Relaxed surfaces of Hf7SiO16 (P1)

Miller indices refer to the conventional cell with roughly a = 7.3 Å, b = 7.3 Å, c = 10.1 Å, alpha = 84.4°, beta = 84.3°, gamma = 86.5°. A slab's termination, or an adsorbate's site, needn't be the most stable one. Unless it was free, the lattice is the bulk crystal's, which may come from another functional.

A (210) slab (56 Hf, 128 O and 8 Si atoms), relaxed in r2SCAN+rVV10 with the first 81 atoms held:
192
Lattice="10.0822 0 0 -0.6506 15.9104 0 0 0 29.5423" pbc="T T F"
O 4.417 0.205 11.92
O 1.764 5.327 11.984
O 6.706 5.812 12.022
O 9.508 0.395 12.083
O 2.215 8.064 12.216
O 6.986 8.288 12.202
O 4.604 13.822 12.407
O 9.509 13.89 12.541
O 2.096 0.226 12.824
Hf 6.081 3.953 12.769
Hf 0.724 12.378 12.841
O 4.283 10.761 12.937
Hf 5.668 12.236 12.927
Si 0.936 4.046 12.979
O 4.863 7.609 13.049
O 9.244 11.111 12.982
O 2.376 2.845 13.117
O -0.287 7.955 13.083
O 7.016 0.534 13.171
O 7.841 3.066 13.165
Hf 3.185 6.329 13.169
Hf 8.313 6.515 13.217
Hf 2.992 14.736 13.303
Hf 7.804 14.94 13.369
O 1.803 10.348 13.521
O 9.698 5.052 13.563
O 4.502 4.87 13.68
O 6.942 10.488 13.685
O 2.509 12.797 13.694
O 0.246 2.841 14.14
O 7.216 13.058 14.059
O 5.371 2.413 14.176
Hf 5.967 8.758 14.271
Hf 1.239 1.154 14.438
O 2.05 4.866 14.423
O 7.251 5.081 14.525
Hf 0.91 8.732 14.469
O 4.235 15.702 14.566
O 9.144 15.766 14.62
Si 6.219 0.973 14.703
O 2.474 7.409 14.819
O 7.64 7.706 14.833
Hf 3.204 11.194 14.847
Hf 8.455 11.414 14.905
O 4.874 12.413 14.855
Hf 3.635 3.459 14.967
Hf 8.644 3.619 15.03
O 0.161 12.633 14.957
O 4.441 9.634 15.24
O 1.788 14.757 15.304
O 6.73 15.242 15.342
O 9.532 9.824 15.403
O 2.889 1.583 15.536
O 7.66 1.808 15.522
O 5.279 7.341 15.727
O 0.101 7.409 15.861
O 2.12 9.655 16.144
Hf 6.105 13.382 16.089
Hf 6.343 5.755 16.247
Hf 1.399 5.897 16.161
O 4.958 4.281 16.256
O -0.163 4.63 16.302
Si 0.96 13.476 16.299
O 5.537 1.128 16.368
O 0.388 1.474 16.403
O 2.4 12.275 16.437
Hf 8.988 0.034 16.536
O 7.04 9.964 16.491
O 7.865 12.495 16.485
Hf 3.209 15.758 16.488
Hf 3.667 8.255 16.623
Hf 8.479 8.459 16.689
O 2.478 3.867 16.841
O -0.36 14.482 16.883
O 7.617 4.007 17.004
O 3.184 6.316 17.014
O 4.526 14.299 16.999
O 7.891 6.577 17.378
O 5.395 11.842 17.496
O 0.27 12.271 17.46
Hf 6.642 2.278 17.591
O 8.388 15.841 7.148
O 3.538 15.705 7.403
Hf -0.585 14.396 7.802
O 1.464 2.093 7.945
O 8.555 12.799 7.938
O 3.638 13.075 7.919
O 6.707 2.142 7.979
Si 4.263 14.529 8.24
Hf 2.703 0.687 8.481
Hf 7.815 0.677 8.51
O 1.188 14.683 8.729
O 5.836 14.951 8.684
O 1.105 11.539 8.803
O 6.174 12.114 8.791
O 4.7 4.479 8.932
O 9.263 4.605 9.036
Hf 0.477 3.156 9.417
Hf 5.626 2.867 9.491
O 1.767 6.43 9.498
O 4.142 1.529 9.565
O 9.173 1.743 9.619
Hf 5.609 10.466 9.625
Hf 2.498 12.736 9.597
O 8.773 14.72 9.66
O 7.268 9.563 9.785
Hf 7.71 12.803 9.781
O 3.717 14.566 9.824
O 6.373 6.945 9.921
Hf 3.176 5.192 10.031
O 1.789 9.269 9.955
Si 0.547 10.55 10.017
Hf 7.78 5.545 10.1
O 2.339 3.419 10.244
O 1.764 0.872 10.343
O 3.804 11.353 10.272
O 9.159 11.539 10.368
O 6.901 1.018 10.478
O 9.69 9.228 10.607
O 7.167 3.661 10.71
O 4.729 8.851 10.808
Hf 0.823 7.539 10.866
Hf 5.271 15.21 10.976
Hf 0.184 15.145 11.075
O 9.118 6.456 11.182
O 6.557 11.433 11.25
O 4.252 6.268 11.283
O 1.445 11.283 11.254
Si 5.598 7.431 11.355
O 1.703 13.806 11.379
Hf 3.179 1.794 11.506
O 4.776 3.116 11.49
O 6.928 14.079 11.47
Hf 8.437 1.989 11.587
O 0.092 3.252 11.616
Hf 3.02 9.86 11.592
Hf 8.048 9.966 11.606
Hf 1.245 10.561 17.707
Hf 1.666 2.287 17.759
O 2.122 14.318 17.822
O 4.977 9.187 17.92
O 7.304 14.54 17.918
O -0.185 9.155 17.964
Si 6.239 10.436 17.976
O 3.322 0.916 18.19
O 8.361 1.17 18.152
O 5.499 5.91 18.243
O 0.666 6.204 18.236
Hf 3.777 4.768 18.302
Hf 3.69 12.909 18.261
Hf 8.655 13.048 18.301
Hf 8.965 4.913 18.368
O 2.501 8.38 18.609
O 5.258 3.265 18.685
O 0.287 3.375 18.729
O 7.515 8.794 18.743
O 7.576 11.332 18.762
O 2.814 11.114 18.87
O 6.065 0.911 19.136
O 0.948 0.891 19.154
Si 1.631 7.042 19.278
Hf 6.603 7.096 19.342
O 2.885 3.146 19.417
O 8.002 3.382 19.534
O 5.115 13.782 19.549
O 0.052 13.839 19.612
Hf 4.3 1.774 19.715
Hf 9.291 1.928 19.728
O 2.804 5.996 19.674
O 5.49 10.624 19.693
O 0.346 10.76 19.742
Hf 1.552 15.299 19.663
Hf 6.608 15.322 19.763
O 8.192 6.15 19.903
Hf 9.243 9.142 19.921
Hf 3.968 9.3 19.905
O 0.636 7.817 20.328
O 2.703 13.321 20.282
O 7.757 13.372 20.39
O 5.194 7.907 20.506
O 3.876 0.037 20.677
O 8.876 0.166 20.72
Hf 6.843 11.562 20.791
Hf 1.692 11.64 20.861
O 8.094 10.123 21.269
O 2.902 10.2 21.365
Hf 4.409 14.006 21.372
Hf 9.457 14.142 21.432
O 0.777 15.409 21.531
O 5.772 15.314 21.581
O 5.42 12.421 21.957
O 0.389 12.561 22.071
